Relaxed structures: P-3m1 HfS2(0001) on I4/mmm Na4OI2(001)

9 cells of HfS2(0001) on 5 of Na4OI2(001), with [1-100] along [1-10]; the film is strained by +3.5% and −0.4% in the plane and −0.9% along its normal. The learned potential PET-MAD placed the film on the substrate, for up to three pairs of terminations. DFT then relaxed up to 6 Å on each side of the interface, with the rest of the substrate held and the rest of the film rigid, and the same atoms of each slab alone.

The interface (36 Hf, 30 I, 60 Na, 15 O and 72 S atoms), relaxed in r2SCAN+rVV10:
213
Lattice="4.6013 4.6013 0 -13.8039 9.2026 0 0 0 57.6" pbc="T T F"
I -2.303 2.3 6.759
I 2.298 2.3 6.759
I -6.904 6.901 6.759
I -2.303 6.901 6.759
I -6.904 11.502 6.759
Na -4.6 4.6 6.956
Na 0.001 4.6 6.956
Na -13.803 9.201 6.956
Na -9.201 9.201 6.956
Na -4.6 9.201 6.956
O 0.004 0.003 9.19
Na -0.006 2.302 9.186
Na -6.895 4.606 9.182
O -4.597 4.604 9.19
Na -2.294 4.606 9.182
O 0.004 4.604 9.19
Na 2.307 4.606 9.182
Na -9.209 6.904 9.186
Na -4.607 6.904 9.186
Na -0.006 6.904 9.186
Na -11.497 9.208 9.182
O -9.199 9.205 9.19
Na -6.895 9.208 9.182
O -4.597 9.205 9.19
Na -9.209 11.505 9.186
Na 0 0 11.436
Na -4.601 4.601 11.436
Na 0 4.601 11.436
Na -9.203 9.203 11.436
Na -4.601 9.203 11.436
I -2.301 2.301 11.584
I 2.301 2.301 11.584
I -6.902 6.902 11.584
I -2.301 6.902 11.584
I -6.902 11.503 11.584
I 0 0 14.653
I -4.601 4.601 14.653
I 0 4.601 14.653
I -9.203 9.203 14.653
I -4.601 9.203 14.653
Na -2.301 2.301 14.801
Na 2.301 2.301 14.801
Na -6.902 6.902 14.801
Na -2.301 6.902 14.801
Na -6.902 11.503 14.801
O -2.301 2.301 17.056
Na 0 2.301 17.056
O 2.301 2.301 17.056
Na -6.902 4.601 17.056
Na -2.301 4.601 17.056
Na 2.301 4.601 17.056
Na -9.203 6.902 17.056
O -6.902 6.902 17.056
Na -4.601 6.902 17.056
O -2.301 6.902 17.056
Na 0 6.902 17.056
Na -11.503 9.203 17.056
Na -6.902 9.203 17.056
Na -9.203 11.503 17.056
O -6.902 11.503 17.056
Na -2.301 2.301 19.312
Na 2.301 2.301 19.312
Na -6.902 6.902 19.312
Na -2.301 6.902 19.312
Na -6.902 11.503 19.312
I 0 0 19.46
I -4.601 4.601 19.46
I 0 4.601 19.46
I -9.203 9.203 19.46
I -4.601 9.203 19.46
I -2.301 2.301 22.529
I 2.301 2.301 22.529
I -6.902 6.902 22.529
I -2.301 6.902 22.529
I -6.902 11.503 22.529
Na 0 0 22.677
Na -4.601 4.601 22.677
Na 0 4.601 22.677
Na -9.203 9.203 22.677
Na -4.601 9.203 22.677
O 0.001 0.001 24.929
Na -0.001 2.299 24.933
Na -6.902 4.601 24.935
O -4.602 4.6 24.928
Na -2.304 4.598 24.933
O -0.004 4.597 24.928
Na 2.3 4.598 24.936
Na -9.207 6.899 24.933
Na -4.602 6.901 24.935
Na -0.005 6.899 24.935
Na -11.505 9.201 24.933
O -9.207 9.197 24.928
Na -6.904 9.197 24.935
O -4.602 9.202 24.928
Na -9.207 11.502 24.937
Na 0.008 0.01 27.192
Na -4.602 4.603 27.19
Na -0.008 4.59 27.188
Na -9.213 9.192 27.188
Na -4.596 9.204 27.19
I -2.319 2.277 27.273
I 2.311 2.312 27.291
I -6.897 6.898 27.284
I -2.308 6.902 27.281
I -6.927 11.481 27.272
S 0.949 1.049 30.594
S -1.59 3.626 30.605
S 1.978 4.634 30.593
S -4.16 6.166 30.592
S -0.566 7.196 30.599
S -10.275 7.714 30.607
S -6.707 8.736 30.598
S -3.136 9.743 30.592
S -9.266 11.281 30.595
Hf -3.118 2.092 32.021
Hf 0.456 3.113 32.018
Hf 4.031 4.13 32.016
Hf -5.678 4.644 32.015
Hf -2.096 5.672 32.02
Hf -8.23 7.206 32.02
Hf -4.658 8.224 32.015
Hf -10.79 9.759 32.019
Hf -7.208 10.786 32.021
S -1.065 1.588 33.428
S 2.51 2.611 33.429
S -3.619 4.151 33.427
S -0.037 5.173 33.429
S -6.177 6.701 33.426
S -2.6 7.726 33.426
S -12.315 8.239 33.427
S -8.728 9.267 33.428
S -5.15 10.284 33.425
S 1.001 1.101 36.439
S -1.555 3.657 36.439
S 2.023 4.68 36.439
S -7.69 5.191 36.439
S -4.112 6.213 36.439
S -0.533 7.236 36.439
S -10.247 7.747 36.439
S -6.668 8.77 36.439
S -9.224 11.326 36.439
Hf -3.078 2.136 37.849
Hf 0.501 3.159 37.849
Hf 4.08 4.181 37.849
Hf -5.634 4.692 37.849
Hf -2.056 5.715 37.849
Hf -8.19 7.249 37.849
Hf -4.612 8.271 37.849
Hf -10.747 9.805 37.849
Hf -7.168 10.828 37.849
S -1.025 1.635 39.258
S 2.554 2.658 39.258
S -3.581 4.191 39.258
S -0.003 5.214 39.258
S -6.138 6.748 39.258
S -2.559 7.77 39.258
S -12.273 8.281 39.258
S -8.694 9.304 39.258
S -5.115 10.327 39.258
S 1.001 1.101 42.272
S -1.555 3.657 42.272
S 2.023 4.68 42.272
S -7.69 5.191 42.272
S -4.112 6.213 42.272
S -0.533 7.236 42.272
S -10.247 7.747 42.272
S -6.668 8.77 42.272
S -9.224 11.326 42.272
Hf -3.078 2.136 43.681
Hf 0.501 3.159 43.681
Hf 4.08 4.181 43.681
Hf -5.634 4.692 43.681
Hf -2.056 5.715 43.681
Hf -8.19 7.249 43.681
Hf -4.612 8.271 43.681
Hf -10.747 9.805 43.681
Hf -7.168 10.828 43.681
S -1.025 1.635 45.091
S 2.554 2.658 45.091
S -3.581 4.191 45.091
S -0.003 5.214 45.091
S -6.138 6.748 45.091
S -2.559 7.77 45.091
S -12.273 8.281 45.091
S -8.694 9.304 45.091
S -5.115 10.327 45.091
S 1.037 1.138 48.106
S -1.52 3.694 48.106
S 2.059 4.717 48.106
S -7.655 5.228 48.106
S -4.076 6.25 48.106
S -0.497 7.273 48.106
S -10.211 7.784 48.106
S -6.632 8.807 48.106
S -9.188 11.363 48.106
Hf -3.042 2.169 49.514
Hf 0.536 3.192 49.514
Hf 4.115 4.214 49.514
Hf -5.599 4.726 49.514
Hf -2.02 5.748 49.514
Hf -8.155 7.282 49.514
Hf -4.576 8.305 49.514
Hf -10.711 9.838 49.514
Hf -7.133 10.861 49.514
S -0.982 1.678 50.922
S 2.596 2.7 50.922
S -3.539 4.234 50.922
S 0.04 5.256 50.922
S -6.095 6.79 50.922
S -2.516 7.813 50.922
S -12.23 8.324 50.922
S -8.651 9.347 50.922
S -5.072 10.369 50.922

The strained slab of P-3m1 HfS2(0001) alone (36 Hf and 72 S atoms), relaxed in r2SCAN+rVV10:
108
Lattice="4.6013 4.6013 0 -13.8039 9.2026 0 0 0 33.6" pbc="T T F"
S 0.941 1.042 6.651
S -1.617 3.6 6.651
S 1.964 4.623 6.651
S -4.172 6.155 6.652
S -0.593 7.178 6.652
S -10.307 7.69 6.652
S -6.729 8.711 6.652
S -3.15 9.734 6.651
S -9.285 11.268 6.652
Hf 0.443 3.097 8.056
Hf 4.021 4.119 8.064
Hf -5.69 4.632 8.06
Hf -2.112 5.655 8.063
Hf 1.466 6.676 8.063
Hf -8.249 7.186 8.062
Hf -4.67 8.211 8.062
Hf -10.804 9.743 8.062
Hf -7.228 10.766 8.059
S -1.079 1.581 9.468
S 2.498 2.603 9.467
S -3.636 4.137 9.469
S -0.057 5.16 9.469
S -6.192 6.693 9.468
S -2.614 7.716 9.469
S -12.327 8.227 9.469
S -8.749 9.25 9.469
S -5.17 10.272 9.469
S 0.987 1.098 12.467
S -1.57 3.655 12.467
S 2.009 4.677 12.467
S -7.705 5.188 12.467
S -4.126 6.211 12.467
S -0.547 7.233 12.467
S -10.261 7.745 12.467
S -6.682 8.767 12.467
S -9.239 11.323 12.467
Hf -3.092 2.134 13.877
Hf 0.487 3.156 13.877
Hf 4.065 4.179 13.877
Hf -5.649 4.69 13.877
Hf -2.07 5.712 13.877
Hf -8.205 7.246 13.877
Hf -4.626 8.269 13.877
Hf -10.761 9.802 13.877
Hf -7.182 10.825 13.877
S -1.04 1.633 15.286
S 2.539 2.655 15.286
S -3.596 4.189 15.286
S -0.017 5.211 15.286
S -6.152 6.745 15.286
S -2.573 7.768 15.286
S -12.287 8.279 15.286
S -8.708 9.302 15.286
S -5.13 10.324 15.286
S 0.987 1.098 18.299
S -1.57 3.655 18.299
S 2.009 4.677 18.299
S -7.705 5.188 18.299
S -4.126 6.211 18.299
S -0.547 7.233 18.299
S -10.261 7.745 18.299
S -6.682 8.767 18.299
S -9.239 11.323 18.299
Hf -3.092 2.134 19.709
Hf 0.487 3.156 19.709
Hf 4.065 4.179 19.709
Hf -5.649 4.69 19.709
Hf -2.07 5.712 19.709
Hf -8.205 7.246 19.709
Hf -4.626 8.269 19.709
Hf -10.761 9.802 19.709
Hf -7.182 10.825 19.709
S -1.04 1.633 21.118
S 2.539 2.655 21.118
S -3.596 4.189 21.118
S -0.017 5.211 21.118
S -6.152 6.745 21.118
S -2.573 7.768 21.118
S -12.287 8.279 21.118
S -8.708 9.302 21.118
S -5.13 10.324 21.118
S 1.022 1.135 24.134
S -1.534 3.691 24.134
S 2.045 4.714 24.134
S -7.669 5.225 24.134
S -4.09 6.248 24.134
S -0.511 7.27 24.134
S -10.225 7.782 24.134
S -6.646 8.804 24.134
S -9.203 11.36 24.134
Hf -3.057 2.167 25.542
Hf 0.522 3.189 25.542
Hf 4.101 4.212 25.542
Hf -5.613 4.723 25.542
Hf -2.034 5.746 25.542
Hf -8.169 7.279 25.542
Hf -4.59 8.302 25.542
Hf -10.726 9.836 25.542
Hf -7.147 10.858 25.542
S -0.997 1.675 26.949
S 2.582 2.698 26.949
S -3.553 4.231 26.949
S 0.026 5.254 26.949
S -6.109 6.788 26.949
S -2.53 7.81 26.949
S -12.244 8.321 26.949
S -8.665 9.344 26.949
S -5.087 10.366 26.949
